Relaxed structures from a DFT study of atomic Cl adsorbed on bare tetragonal W2N(001), of the β-Mo2N type

They can include metastable forms and reference structures, such as a clean host or a free molecule. Learned potentials proposed many of the starting structures, and made any amorphous part.

A slab (1 Cl, 32 N and 64 W atoms), relaxed in r2SCAN+rVV10 with the first 48 atoms held:
97
Lattice="12.1025 0 0 0 12.1025 0 0 0 23" pbc="T T F"
W 3.026 0 5
W 9.077 0 5
W 0 3.026 5
W 6.051 3.026 5
W 3.026 6.051 5
W 9.077 6.051 5
W 0 9.077 5
W 6.051 9.077 5
N 4.538 1.513 5.143
N 10.59 1.513 5.143
N 1.513 4.538 5.143
N 7.564 4.538 5.143
N 4.538 7.564 5.143
N 10.59 7.564 5.143
N 1.513 10.59 5.143
N 7.564 10.59 5.143
W 0 0 5.286
W 6.051 0 5.286
W 3.026 3.026 5.286
W 9.077 3.026 5.286
W 0 6.051 5.286
W 6.051 6.051 5.286
W 3.026 9.077 5.286
W 9.077 9.077 5.286
W 1.513 1.513 6.96
W 7.564 1.513 6.96
W 4.538 4.538 6.96
W 10.59 4.538 6.96
W 1.513 7.564 6.96
W 7.564 7.564 6.96
W 4.538 10.59 6.96
W 10.59 10.59 6.96
N 3.026 0 7.103
N 9.077 0 7.103
N 0 3.026 7.103
N 6.051 3.026 7.103
N 3.026 6.051 7.103
N 9.077 6.051 7.103
N 0 9.077 7.103
N 6.051 9.077 7.103
W 4.538 1.513 7.246
W 10.59 1.513 7.246
W 1.513 4.538 7.246
W 7.564 4.538 7.246
W 4.538 7.564 7.246
W 10.59 7.564 7.246
W 1.513 10.59 7.246
W 7.564 10.59 7.246
W 12.101 6.058 8.985
W 0.036 0.029 9.069
N 7.565 1.515 9.08
W 3 3.013 9.093
W 9.082 3.062 9.143
N 4.511 4.509 9.074
N 10.598 4.545 9.053
W 6.037 6.031 9.144
N 1.509 7.542 9.072
N 7.556 7.566 9.075
W 9.085 9.088 9.137
N 10.62 10.623 9.069
N 4.442 10.666 9.148
W 6.011 0.007 9.157
W 2.863 0.172 9.167
W 3.014 9.092 9.169
W 9.094 0.007 9.325
W 0.059 2.964 9.298
W 6.067 3.027 9.329
W 9.071 6.037 9.329
W 3.038 6.058 9.344
W 6.055 9.062 9.308
W 12.081 9.055 9.31
W 10.585 1.478 10.932
W 1.417 4.51 10.948
W 10.624 7.548 10.94
W 1.5 1.54 10.979
W 4.547 1.543 11.008
W 7.566 4.532 10.98
W 4.553 7.593 10.983
W 1.484 10.585 10.997
W 7.532 10.598 10.974
W 7.53 1.49 11.079
W 10.597 4.422 11.086
W 4.611 4.548 11.079
N 12.092 6.103 11.078
W 7.585 7.564 11.07
W 1.589 7.735 11.078
W 4.732 10.46 11.145
W 10.576 10.486 11.071
N 12.063 0.02 11.226
N 2.999 3.063 11.244
N 3.086 12.043 11.227
N 6.074 0.011 11.4
N 9.039 2.991 11.354
N 6.073 6.076 11.363
N 3.104 9.115 11.418
N 9.046 9.061 11.358
Cl 12.071 4.015 13.098

A slab (1 Cl, 32 N and 64 W atoms), relaxed in r2SCAN+rVV10 with the first 48 atoms held:
97
Lattice="12.1025 0 0 0 12.1025 0 0 0 23" pbc="T T F"
W 3.026 0 5
W 9.077 0 5
W 0 3.026 5
W 6.051 3.026 5
W 3.026 6.051 5
W 9.077 6.051 5
W 0 9.077 5
W 6.051 9.077 5
N 4.538 1.513 5.143
N 10.59 1.513 5.143
N 1.513 4.538 5.143
N 7.564 4.538 5.143
N 4.538 7.564 5.143
N 10.59 7.564 5.143
N 1.513 10.59 5.143
N 7.564 10.59 5.143
W 0 0 5.286
W 6.051 0 5.286
W 3.026 3.026 5.286
W 9.077 3.026 5.286
W 0 6.051 5.286
W 6.051 6.051 5.286
W 3.026 9.077 5.286
W 9.077 9.077 5.286
W 1.513 1.513 6.96
W 7.564 1.513 6.96
W 4.538 4.538 6.96
W 10.59 4.538 6.96
W 1.513 7.564 6.96
W 7.564 7.564 6.96
W 4.538 10.59 6.96
W 10.59 10.59 6.96
N 3.026 0 7.103
N 9.077 0 7.103
N 0 3.026 7.103
N 6.051 3.026 7.103
N 3.026 6.051 7.103
N 9.077 6.051 7.103
N 0 9.077 7.103
N 6.051 9.077 7.103
W 4.538 1.513 7.246
W 10.59 1.513 7.246
W 1.513 4.538 7.246
W 7.564 4.538 7.246
W 4.538 7.564 7.246
W 10.59 7.564 7.246
W 1.513 10.59 7.246
W 7.564 10.59 7.246
W 0.003 6.067 8.983
W 0.037 0.034 9.08
N 7.57 1.521 9.084
W 2.997 2.993 9.075
N 4.514 4.505 9.067
N 10.617 4.544 9.065
W 6.042 6.029 9.141
N 1.502 7.558 9.07
N 7.559 7.57 9.074
N 10.619 10.624 9.071
N 4.437 10.677 9.146
W 6.016 0.007 9.153
W 2.853 0.18 9.169
W 9.096 3.056 9.152
W 3.004 9.1 9.169
W 9.11 9.077 9.155
W 9.084 0.01 9.332
W 0.042 2.972 9.307
W 6.065 3.041 9.327
W 3.024 6.052 9.319
W 9.06 6.06 9.327
W 6.061 9.079 9.3
W 12.099 9.081 9.329
W 1.514 4.546 10.92
W 4.555 1.542 11.004
W 10.606 1.508 10.957
W 1.479 1.569 11.005
W 7.529 4.536 10.951
W 10.598 7.456 10.976
W 4.54 7.591 10.977
W 1.473 10.586 11.012
W 7.534 10.604 10.977
W 7.513 1.502 11.083
W 10.473 4.497 11.097
W 4.558 4.584 11.071
N 0.053 6.033 11.07
W 7.54 7.622 11.065
W 1.615 7.696 11.078
W 4.723 10.453 11.139
W 10.56 10.515 11.076
N 12.064 0.023 11.236
N 3.016 3.065 11.238
N 3.077 12.073 11.22
N 6.069 0.001 11.396
N 9.014 2.983 11.371
N 6.071 6.082 11.358
N 3.091 9.119 11.415
N 9.058 9.061 11.368
Cl 10.117 5.956 13.109

A slab (32 N and 64 W atoms), relaxed in r2SCAN+rVV10 with the first 48 atoms held:
96
Lattice="12.1025 0 0 0 12.1025 0 0 0 23" pbc="T T F"
W 3.026 0 5
W 9.077 0 5
W 0 3.026 5
W 6.051 3.026 5
W 3.026 6.051 5
W 9.077 6.051 5
W 0 9.077 5
W 6.051 9.077 5
N 4.538 1.513 5.143
N 10.59 1.513 5.143
N 1.513 4.538 5.143
N 7.564 4.538 5.143
N 4.538 7.564 5.143
N 10.59 7.564 5.143
N 1.513 10.59 5.143
N 7.564 10.59 5.143
W 0 0 5.286
W 6.051 0 5.286
W 3.026 3.026 5.286
W 9.077 3.026 5.286
W 0 6.051 5.286
W 6.051 6.051 5.286
W 3.026 9.077 5.286
W 9.077 9.077 5.286
W 1.513 1.513 6.96
W 7.564 1.513 6.96
W 4.538 4.538 6.96
W 10.59 4.538 6.96
W 1.513 7.564 6.96
W 7.564 7.564 6.96
W 4.538 10.59 6.96
W 10.59 10.59 6.96
N 3.026 0 7.103
N 9.077 0 7.103
N 0 3.026 7.103
N 6.051 3.026 7.103
N 3.026 6.051 7.103
N 9.077 6.051 7.103
N 0 9.077 7.103
N 6.051 9.077 7.103
W 4.538 1.513 7.246
W 10.59 1.513 7.246
W 1.513 4.538 7.246
W 7.564 4.538 7.246
W 4.538 7.564 7.246
W 10.59 7.564 7.246
W 1.513 10.59 7.246
W 7.564 10.59 7.246
W 0.036 0.028 9.083
N 7.567 1.515 9.07
W 2.998 2.989 9.084
W 9.072 3.04 9.105
N 4.507 4.508 9.071
N 10.605 4.523 9.054
W 6.037 6.036 9.142
W 12.09 6.056 9.107
N 1.511 7.561 9.069
N 7.557 7.572 9.075
W 9.092 9.091 9.141
N 10.621 10.621 9.07
N 4.439 10.69 9.139
W 6.018 0.011 9.155
W 2.851 0.177 9.168
W 3.017 9.109 9.153
W 0.065 2.962 9.302
W 6.053 3.027 9.328
W 3.031 6.053 9.332
W 9.071 6.055 9.321
W 0 9.076 9.327
W 6.056 9.068 9.308
W 9.077 12.099 9.331
W 10.595 1.525 10.942
W 1.502 4.532 10.942
W 1.48 1.547 11.014
W 4.554 1.553 11.017
W 7.585 4.528 10.965
W 10.594 4.539 11.046
W 10.598 7.545 10.964
W 4.541 7.602 10.986
W 1.473 10.574 11.017
W 7.527 10.587 10.983
W 7.514 1.487 11.074
W 4.608 4.555 11.077
W 1.534 7.614 11.074
W 7.572 7.555 11.07
W 4.694 10.436 11.136
W 10.572 10.522 11.076
N 12.055 0.025 11.241
N 3.001 3.073 11.242
N 3.066 12.061 11.21
N 9.067 3.023 11.302
N 0.004 6.063 11.306
N 6.072 6.071 11.355
N 3.032 9.072 11.38
N 9.056 9.056 11.355
N 6.056 12.096 11.383

A slab (1 Cl, 32 N and 64 W atoms), relaxed in rev-vdW-DF2 with the first 48 atoms held:
97
Lattice="12.1522 0 0 0 12.1522 0 0 0 23.0943" pbc="T T F"
W 3.038 0 5.02
W 9.114 0 5.02
W 0 3.038 5.02
W 6.076 3.038 5.02
W 3.038 6.076 5.02
W 9.114 6.076 5.02
W 0 9.114 5.02
W 6.076 9.114 5.02
N 4.557 1.519 5.164
N 10.633 1.519 5.164
N 1.519 4.557 5.164
N 7.595 4.557 5.164
N 4.557 7.595 5.164
N 10.633 7.595 5.164
N 1.519 10.633 5.164
N 7.595 10.633 5.164
W 0 0 5.308
W 6.076 0 5.308
W 3.038 3.038 5.308
W 9.114 3.038 5.308
W 0 6.076 5.308
W 6.076 6.076 5.308
W 3.038 9.114 5.308
W 9.114 9.114 5.308
W 1.519 1.519 6.989
W 7.595 1.519 6.989
W 4.557 4.557 6.989
W 10.633 4.557 6.989
W 1.519 7.595 6.989
W 7.595 7.595 6.989
W 4.557 10.633 6.989
W 10.633 10.633 6.989
N 3.038 0 7.132
N 9.114 0 7.132
N 0 3.038 7.132
N 6.076 3.038 7.132
N 3.038 6.076 7.132
N 9.114 6.076 7.132
N 0 9.114 7.132
N 6.076 9.114 7.132
W 4.557 1.519 7.276
W 10.633 1.519 7.276
W 1.519 4.557 7.276
W 7.595 4.557 7.276
W 4.557 7.595 7.276
W 10.633 7.595 7.276
W 1.519 10.633 7.276
W 7.595 10.633 7.276
W 0.025 0.014 9.127
N 7.588 1.519 9.111
W 2.999 2.98 9.089
N 4.52 4.528 9.11
N 10.646 4.545 9.098
W 12.14 6.095 9.149
N 1.523 7.596 9.113
N 7.582 7.602 9.121
N 10.655 10.656 9.111
W 6.029 0.01 9.209
W 2.863 0.166 9.207
W 9.103 3.057 9.155
W 6.051 6.061 9.199
W 3.031 9.145 9.195
W 9.127 9.131 9.179
N 4.456 10.736 9.176
W 0.07 2.971 9.335
W 9.112 0.002 9.37
W 6.086 3.043 9.371
W 3.069 6.081 9.384
W 9.109 6.075 9.363
W 0.011 9.123 9.376
W 6.076 9.105 9.36
W 10.64 1.535 11.002
W 1.489 4.552 10.983
W 7.646 4.568 11.017
W 10.638 7.587 11.024
W 7.566 10.625 11.044
W 1.471 1.534 11.06
W 7.604 1.475 11.119
W 4.585 1.618 11.094
W 10.659 4.548 11.097
W 1.534 7.626 11.128
W 4.569 7.642 11.061
W 7.615 7.591 11.127
W 1.494 10.629 11.087
W 10.618 10.583 11.13
N 2.965 3.093 11.189
W 4.672 4.535 11.168
W 4.699 10.51 11.188
N 3.082 12.137 11.243
N 12.096 0.017 11.295
N 6.108 0.001 11.425
N 9.111 3.046 11.366
N 6.109 6.105 11.406
N 12.146 6.096 11.356
N 3.036 9.106 11.419
N 9.103 9.102 11.396
Cl 5.039 3.069 13.203

A slab (1 Cl, 32 N and 64 W atoms), relaxed in vdW-DF2 with the first 48 atoms held:
97
Lattice="12.4571 0 0 0 12.4571 0 0 0 23.6739" pbc="T T F"
W 3.115 0 5.146
W 9.343 0 5.146
W 0 3.115 5.146
W 6.228 3.115 5.146
W 3.115 6.228 5.146
W 9.343 6.228 5.146
W 0 9.343 5.146
W 6.228 9.343 5.146
N 4.671 1.557 5.294
N 10.9 1.557 5.294
N 1.557 4.671 5.294
N 7.786 4.671 5.294
N 4.671 7.786 5.294
N 10.9 7.786 5.294
N 1.557 10.9 5.294
N 7.786 10.9 5.294
W 0 0 5.441
W 6.228 0 5.441
W 3.115 3.115 5.441
W 9.343 3.115 5.441
W 0 6.228 5.441
W 6.228 6.228 5.441
W 3.115 9.343 5.441
W 9.343 9.343 5.441
W 1.557 1.557 7.164
W 7.786 1.557 7.164
W 4.671 4.671 7.164
W 10.9 4.671 7.164
W 1.557 7.786 7.164
W 7.786 7.786 7.164
W 4.671 10.9 7.164
W 10.9 10.9 7.164
N 3.115 0 7.311
N 9.343 0 7.311
N 0 3.115 7.311
N 6.228 3.115 7.311
N 3.115 6.228 7.311
N 9.343 6.228 7.311
N 0 9.343 7.311
N 6.228 9.343 7.311
W 4.671 1.557 7.458
W 10.9 1.557 7.458
W 1.557 4.671 7.458
W 7.786 4.671 7.458
W 4.671 7.786 7.458
W 10.9 7.786 7.458
W 1.557 10.9 7.458
W 7.786 10.9 7.458
W 0.029 0.019 9.347
W 3.047 3.013 9.287
W 9.329 3.136 9.331
N 10.882 4.673 9.336
N 10.924 10.932 9.345
W 2.923 0.204 9.443
N 7.766 1.563 9.357
N 4.614 4.632 9.369
W 6.216 6.231 9.432
W 12.445 6.252 9.39
N 1.564 7.773 9.351
N 7.774 7.803 9.364
W 3.129 9.37 9.35
W 9.361 9.373 9.39
N 4.562 10.996 9.42
W 6.151 0.022 9.457
W 9.355 0.025 9.646
W 0.089 3.037 9.61
W 9.327 6.219 9.641
W 6.217 9.322 9.648
W 0.053 9.389 9.648
W 6.245 3.145 9.664
W 3.21 6.277 9.675
W 1.557 4.637 11.249
W 1.468 1.578 11.334
W 10.877 1.588 11.295
W 7.899 4.637 11.313
W 10.872 7.804 11.289
W 7.784 10.856 11.32
W 7.755 1.449 11.422
W 4.674 1.704 11.373
N 3.045 3.169 11.429
W 11.029 4.752 11.388
W 1.521 7.795 11.418
W 7.801 7.753 11.425
W 4.644 7.874 11.371
W 1.516 10.844 11.392
W 10.919 10.867 11.421
W 4.866 4.728 11.471
W 4.903 10.838 11.498
N 3.151 12.436 11.483
N 12.397 0.023 11.581
N 9.371 3.139 11.573
N 3.116 9.365 11.601
N 0.028 6.287 11.693
N 6.295 6.29 11.727
N 9.342 9.335 11.666
N 6.296 12.448 11.774
Cl 5.109 3.33 13.601

A slab (1 Cl, 32 N and 64 W atoms), relaxed in RPBE with the first 48 atoms held:
97
Lattice="12.2417 0 0 0 12.2417 0 0 0 23.2645" pbc="T T F"
W 3.061 0 5.057
W 9.181 0 5.057
W 0 3.061 5.057
W 6.121 3.061 5.057
W 3.061 6.121 5.057
W 9.181 6.121 5.057
W 0 9.181 5.057
W 6.121 9.181 5.057
N 4.59 1.53 5.202
N 10.712 1.53 5.202
N 1.53 4.59 5.202
N 7.651 4.59 5.202
N 4.59 7.651 5.202
N 10.712 7.651 5.202
N 1.53 10.712 5.202
N 7.651 10.712 5.202
W 0 0 5.347
W 6.121 0 5.347
W 3.061 3.061 5.347
W 9.181 3.061 5.347
W 0 6.121 5.347
W 6.121 6.121 5.347
W 3.061 9.181 5.347
W 9.181 9.181 5.347
W 1.53 1.53 7.04
W 7.651 1.53 7.04
W 4.59 4.59 7.04
W 10.712 4.59 7.04
W 1.53 7.651 7.04
W 7.651 7.651 7.04
W 4.59 10.712 7.04
W 10.712 10.712 7.04
N 3.061 0 7.185
N 9.181 0 7.185
N 0 3.061 7.185
N 6.121 3.061 7.185
N 3.061 6.121 7.185
N 9.181 6.121 7.185
N 0 9.181 7.185
N 6.121 9.181 7.185
W 4.59 1.53 7.329
W 10.712 1.53 7.329
W 1.53 4.59 7.329
W 7.651 4.59 7.329
W 4.59 7.651 7.329
W 10.712 7.651 7.329
W 1.53 10.712 7.329
W 7.651 10.712 7.329
W 0.021 0.011 9.204
N 7.643 1.533 9.178
W 3.022 3.004 9.166
W 9.167 3.083 9.232
N 4.554 4.565 9.18
N 10.719 4.583 9.164
W 12.225 6.141 9.227
N 1.533 7.652 9.182
N 7.638 7.659 9.19
N 10.731 10.732 9.179
N 4.49 10.815 9.248
W 6.065 0.018 9.286
W 2.891 0.17 9.283
W 6.095 6.105 9.279
W 3.049 9.217 9.275
W 9.197 9.198 9.256
W 9.178 0.002 9.44
W 0.073 2.992 9.402
W 6.129 3.065 9.444
W 9.176 6.122 9.434
W 0.007 9.186 9.446
W 6.125 9.167 9.429
W 3.094 6.125 9.46
W 1.477 1.542 11.131
W 10.715 1.547 11.074
W 1.497 4.584 11.056
W 7.707 4.596 11.09
W 10.72 7.639 11.1
W 4.602 7.706 11.136
W 7.617 10.704 11.116
W 7.66 1.476 11.192
W 4.617 1.641 11.173
W 4.717 4.57 11.249
W 10.741 4.578 11.169
W 7.67 7.645 11.203
W 1.549 7.69 11.204
W 1.503 10.709 11.158
W 10.692 10.656 11.207
N 2.977 3.116 11.283
W 4.74 10.583 11.26
N 3.085 12.231 11.347
N 12.178 0.019 11.397
N 6.154 0 11.527
N 9.177 3.067 11.472
N 12.236 6.142 11.462
N 6.157 6.153 11.511
N 3.059 9.174 11.53
N 9.168 9.165 11.5
Cl 5.046 3.115 13.344

A slab (32 N and 64 W atoms), relaxed in rev-vdW-DF2 with the first 48 atoms held:
96
Lattice="12.1522 0 0 0 12.1522 0 0 0 23.0943" pbc="T T F"
W 3.038 0 5.02
W 9.114 0 5.02
W 0 3.038 5.02
W 6.076 3.038 5.02
W 3.038 6.076 5.02
W 9.114 6.076 5.02
W 0 9.114 5.02
W 6.076 9.114 5.02
N 4.557 1.519 5.164
N 10.633 1.519 5.164
N 1.519 4.557 5.164
N 7.595 4.557 5.164
N 4.557 7.595 5.164
N 10.633 7.595 5.164
N 1.519 10.633 5.164
N 7.595 10.633 5.164
W 0 0 5.308
W 6.076 0 5.308
W 3.038 3.038 5.308
W 9.114 3.038 5.308
W 0 6.076 5.308
W 6.076 6.076 5.308
W 3.038 9.114 5.308
W 9.114 9.114 5.308
W 1.519 1.519 6.989
W 7.595 1.519 6.989
W 4.557 4.557 6.989
W 10.633 4.557 6.989
W 1.519 7.595 6.989
W 7.595 7.595 6.989
W 4.557 10.633 6.989
W 10.633 10.633 6.989
N 3.038 0 7.132
N 9.114 0 7.132
N 0 3.038 7.132
N 6.076 3.038 7.132
N 3.038 6.076 7.132
N 9.114 6.076 7.132
N 0 9.114 7.132
N 6.076 9.114 7.132
W 4.557 1.519 7.276
W 10.633 1.519 7.276
W 1.519 4.557 7.276
W 7.595 4.557 7.276
W 4.557 7.595 7.276
W 10.633 7.595 7.276
W 1.519 10.633 7.276
W 7.595 10.633 7.276
W 0.032 0.017 9.133
N 7.594 1.518 9.113
W 3.021 3.007 9.134
N 4.534 4.534 9.111
N 10.647 4.544 9.1
N 1.521 7.597 9.113
N 7.584 7.606 9.117
N 10.656 10.657 9.111
W 6.041 0.007 9.193
W 2.856 0.183 9.199
W 9.107 3.048 9.153
W 6.064 6.066 9.18
W 12.143 6.083 9.152
W 3.032 9.148 9.193
W 9.124 9.126 9.181
N 4.451 10.739 9.172
W 9.114 -0.001 9.374
W 0.067 2.972 9.35
W 6.069 3.03 9.375
W 3.039 6.076 9.375
W 9.109 6.08 9.365
W 0.008 9.12 9.374
W 6.076 9.115 9.358
W 10.641 1.532 11.008
W 1.506 4.55 11.009
W 7.607 4.552 11.026
W 4.56 7.623 11.046
W 10.64 7.583 11.025
W 7.568 10.631 11.046
W 4.571 1.549 11.091
W 7.563 1.507 11.129
W 1.488 1.551 11.077
W 4.609 4.569 11.131
W 10.633 4.554 11.101
W 1.532 7.628 11.129
W 7.601 7.589 11.125
W 1.489 10.62 11.09
W 10.621 10.58 11.13
W 4.689 10.501 11.187
N 3.081 12.11 11.233
N 12.107 0.023 11.293
N 3.015 3.084 11.294
N 9.107 3.04 11.356
N 6.091 6.09 11.393
N 12.149 6.081 11.354
N 3.041 9.095 11.418
N 9.099 9.098 11.393
N 6.096 12.149 11.417

A slab (32 N and 64 W atoms), relaxed in vdW-DF2 with the first 48 atoms held:
96
Lattice="12.4571 0 0 0 12.4571 0 0 0 23.6739" pbc="T T F"
W 3.115 0 5.146
W 9.343 0 5.146
W 0 3.115 5.146
W 6.228 3.115 5.146
W 3.115 6.228 5.146
W 9.343 6.228 5.146
W 0 9.343 5.146
W 6.228 9.343 5.146
N 4.671 1.557 5.294
N 10.9 1.557 5.294
N 1.557 4.671 5.294
N 7.786 4.671 5.294
N 4.671 7.786 5.294
N 10.9 7.786 5.294
N 1.557 10.9 5.294
N 7.786 10.9 5.294
W 0 0 5.441
W 6.228 0 5.441
W 3.115 3.115 5.441
W 9.343 3.115 5.441
W 0 6.228 5.441
W 6.228 6.228 5.441
W 3.115 9.343 5.441
W 9.343 9.343 5.441
W 1.557 1.557 7.164
W 7.786 1.557 7.164
W 4.671 4.671 7.164
W 10.9 4.671 7.164
W 1.557 7.786 7.164
W 7.786 7.786 7.164
W 4.671 10.9 7.164
W 10.9 10.9 7.164
N 3.115 0 7.311
N 9.343 0 7.311
N 0 3.115 7.311
N 6.228 3.115 7.311
N 3.115 6.228 7.311
N 9.343 6.228 7.311
N 0 9.343 7.311
N 6.228 9.343 7.311
W 4.671 1.557 7.458
W 10.9 1.557 7.458
W 1.557 4.671 7.458
W 7.786 4.671 7.458
W 4.671 7.786 7.458
W 10.9 7.786 7.458
W 1.557 10.9 7.458
W 7.786 10.9 7.458
W 0.049 0.031 9.341
W 3.083 3.066 9.341
N 4.635 4.64 9.35
N 10.885 4.688 9.324
N 10.932 10.938 9.349
W 6.19 0.001 9.415
W 2.901 0.215 9.435
N 7.796 1.561 9.352
W 9.335 3.135 9.361
W 6.215 6.221 9.411
W 12.437 6.236 9.36
N 1.555 7.776 9.352
N 7.772 7.8 9.362
W 3.114 9.381 9.416
W 9.351 9.357 9.412
N 4.571 11.001 9.417
W 0.082 3.033 9.629
W 9.335 6.236 9.644
W 6.233 9.338 9.64
W 6.213 3.102 9.652
W 3.139 6.248 9.657
W 0.013 9.358 9.652
W 9.323 12.432 9.657
W 1.494 1.621 11.349
W 10.906 1.564 11.289
W 7.816 4.647 11.313
W 1.55 4.666 11.29
W 4.679 7.829 11.346
W 10.925 7.756 11.312
W 7.743 10.894 11.346
W 7.704 1.517 11.423
W 4.693 1.626 11.381
W 4.767 4.713 11.424
W 10.916 4.652 11.378
W 7.806 7.764 11.426
W 1.597 7.869 11.423
W 10.858 10.803 11.424
W 1.489 10.879 11.38
N 12.403 0.021 11.547
N 3.094 3.169 11.549
W 4.821 10.75 11.486
N 3.148 12.424 11.474
N 9.328 3.107 11.608
N 0.006 6.241 11.605
N 6.259 6.257 11.7
N 3.132 9.343 11.714
N 9.313 9.311 11.701
N 6.228 12.439 11.713

A slab (32 N and 64 W atoms), relaxed in RPBE with the first 48 atoms held:
96
Lattice="12.2417 0 0 0 12.2417 0 0 0 23.2645" pbc="T T F"
W 3.061 0 5.057
W 9.181 0 5.057
W 0 3.061 5.057
W 6.121 3.061 5.057
W 3.061 6.121 5.057
W 9.181 6.121 5.057
W 0 9.181 5.057
W 6.121 9.181 5.057
N 4.59 1.53 5.202
N 10.712 1.53 5.202
N 1.53 4.59 5.202
N 7.651 4.59 5.202
N 4.59 7.651 5.202
N 10.712 7.651 5.202
N 1.53 10.712 5.202
N 7.651 10.712 5.202
W 0 0 5.347
W 6.121 0 5.347
W 3.061 3.061 5.347
W 9.181 3.061 5.347
W 0 6.121 5.347
W 6.121 6.121 5.347
W 3.061 9.181 5.347
W 9.181 9.181 5.347
W 1.53 1.53 7.04
W 7.651 1.53 7.04
W 4.59 4.59 7.04
W 10.712 4.59 7.04
W 1.53 7.651 7.04
W 7.651 7.651 7.04
W 4.59 10.712 7.04
W 10.712 10.712 7.04
N 3.061 0 7.185
N 9.181 0 7.185
N 0 3.061 7.185
N 6.121 3.061 7.185
N 3.061 6.121 7.185
N 9.181 6.121 7.185
N 0 9.181 7.185
N 6.121 9.181 7.185
W 4.59 1.53 7.329
W 10.712 1.53 7.329
W 1.53 4.59 7.329
W 7.651 4.59 7.329
W 4.59 7.651 7.329
W 10.712 7.651 7.329
W 1.53 10.712 7.329
W 7.651 10.712 7.329
W 0.028 0.015 9.209
N 7.651 1.531 9.182
W 3.045 3.034 9.21
W 9.173 3.075 9.232
N 4.569 4.571 9.179
N 10.721 4.583 9.166
W 12.229 6.129 9.231
N 1.53 7.652 9.182
N 7.641 7.662 9.185
N 10.731 10.734 9.179
N 4.486 10.816 9.244
W 6.083 0.01 9.272
W 2.876 0.186 9.273
W 6.11 6.11 9.257
W 3.051 9.219 9.273
W 9.191 9.192 9.258
W 9.18 -0.001 9.446
W 0.069 2.992 9.422
W 6.119 3.057 9.444
W 3.061 6.122 9.446
W 9.176 6.126 9.436
W 0.003 9.183 9.444
W 6.124 9.178 9.426
W 10.717 1.543 11.082
W 1.495 1.566 11.149
W 1.517 4.586 11.083
W 7.667 4.583 11.104
W 10.721 7.636 11.103
W 4.594 7.685 11.12
W 7.618 10.71 11.12
W 7.611 1.513 11.205
W 4.599 1.561 11.159
W 4.649 4.606 11.206
W 10.713 4.586 11.175
W 7.658 7.644 11.2
W 1.547 7.692 11.205
W 1.499 10.704 11.158
W 10.696 10.652 11.206
W 4.729 10.573 11.258
N 3.095 12.207 11.334
N 12.192 0.028 11.394
N 3.033 3.111 11.395
N 9.172 3.063 11.463
N 6.137 6.136 11.497
N 12.237 6.128 11.46
N 3.064 9.162 11.528
N 9.165 9.164 11.497
N 6.14 12.238 11.528

A slab (32 N and 64 W atoms), relaxed in vdW-DF2 with the first 48 atoms held:
96
Lattice="12.4571 0 0 0 12.4571 0 0 0 23.6739" pbc="T T F"
W 3.115 0 5.146
W 9.343 0 5.146
W 0 3.115 5.146
W 6.228 3.115 5.146
W 3.115 6.228 5.146
W 9.343 6.228 5.146
W 0 9.343 5.146
W 6.228 9.343 5.146
N 4.671 1.557 5.294
N 10.9 1.557 5.294
N 1.557 4.671 5.294
N 7.786 4.671 5.294
N 4.671 7.786 5.294
N 10.9 7.786 5.294
N 1.557 10.9 5.294
N 7.786 10.9 5.294
W 0 0 5.441
W 6.228 0 5.441
W 3.115 3.115 5.441
W 9.343 3.115 5.441
W 0 6.228 5.441
W 6.228 6.228 5.441
W 3.115 9.343 5.441
W 9.343 9.343 5.441
W 1.557 1.557 7.164
W 7.786 1.557 7.164
W 4.671 4.671 7.164
W 10.9 4.671 7.164
W 1.557 7.786 7.164
W 7.786 7.786 7.164
W 4.671 10.9 7.164
W 10.9 10.9 7.164
N 3.115 0 7.311
N 9.343 0 7.311
N 0 3.115 7.311
N 6.228 3.115 7.311
N 3.115 6.228 7.311
N 9.343 6.228 7.311
N 0 9.343 7.311
N 6.228 9.343 7.311
W 4.671 1.557 7.458
W 10.9 1.557 7.458
W 1.557 4.671 7.458
W 7.786 4.671 7.458
W 4.671 7.786 7.458
W 10.9 7.786 7.458
W 1.557 10.9 7.458
W 7.786 10.9 7.458
W 3.083 3.052 9.329
W 9.341 3.133 9.308
N 10.878 4.676 9.34
W 3.129 9.375 9.339
N 10.92 10.928 9.345
W 0.033 0.021 9.353
W 6.173 0.007 9.438
W 2.909 0.219 9.433
N 7.785 1.557 9.361
N 4.628 4.631 9.356
W 6.221 6.229 9.416
W 12.447 6.238 9.399
N 1.561 7.776 9.351
N 7.772 7.803 9.358
W 9.352 9.364 9.389
N 4.563 10.992 9.412
W 0.092 3.041 9.634
W 9.326 6.226 9.646
W 6.212 9.325 9.647
W 0.045 9.385 9.647
W 9.35 0.018 9.656
W 6.236 3.123 9.662
W 3.166 6.266 9.664
W 10.875 1.594 11.295
W 1.591 4.627 11.283
W 7.861 4.599 11.32
W 10.857 7.813 11.293
W 7.792 10.85 11.326
W 7.673 1.462 11.438
W 1.475 1.597 11.351
W 4.656 1.629 11.372
W 4.81 4.755 11.429
W 11.019 4.777 11.397
W 7.764 7.732 11.423
W 1.499 7.788 11.422
W 4.623 7.859 11.358
W 1.515 10.831 11.392
W 10.929 10.886 11.419
N 9.37 3.127 11.529
N 3.104 3.159 11.538
W 4.896 10.841 11.494
N 3.164 12.413 11.471
N 12.413 0.032 11.584
N 3.112 9.351 11.58
N 0.032 6.276 11.704
N 6.269 6.262 11.724
N 9.334 9.335 11.652
N 6.268 12.435 11.791
